Relaxed surfaces of ZnMoTeO6 (P21212)

Miller indices refer to the conventional cell with roughly a = 5.0 Å, b = 5.3 Å, c = 8.9 Å. A slab's termination, or an adsorbate's site, needn't be the most stable one. Unless it was free, the lattice is the bulk crystal's, which may come from another functional.

A (001) slab (4 Mo, 24 O, 4 Te and 4 Zn atoms), relaxed in r2SCAN+D4:
36
Lattice="5.0481 0 0 0 5.2757 0 0 0 31.1241" pbc="T T F"
O 0.772 1.51 7.305
O 4.276 3.766 7.305
Mo 0 2.638 8.32
Te 2.524 0 8.941
O 3.718 1.703 9.241
O 1.33 3.573 9.241
O 1.413 0.91 10.184
O 3.635 4.366 10.184
Zn 2.524 2.638 10.888
Zn 0 0 11.312
O 3.942 1.728 12.016
O 1.107 3.548 12.016
O 1.21 0.931 12.959
O 3.838 4.344 12.959
Te 0 2.638 13.261
Mo 2.524 0 13.895
O 3.302 1.129 14.912
O 1.746 4.147 14.912
O 0.778 1.509 16.212
O 4.27 3.767 16.212
Mo 0 2.638 17.229
Te 2.524 0 17.863
O 3.734 1.706 18.165
O 1.314 3.569 18.165
O 1.417 0.91 19.108
O 3.631 4.366 19.108
Zn 2.524 2.638 19.812
Zn 0 0 20.236
O 3.937 1.728 20.94
O 1.111 3.548 20.94
O 1.194 0.935 21.884
O 3.854 4.341 21.884
Te 0 2.638 22.183
Mo 2.524 0 22.804
O 3.297 1.128 23.819
O 1.752 4.148 23.819
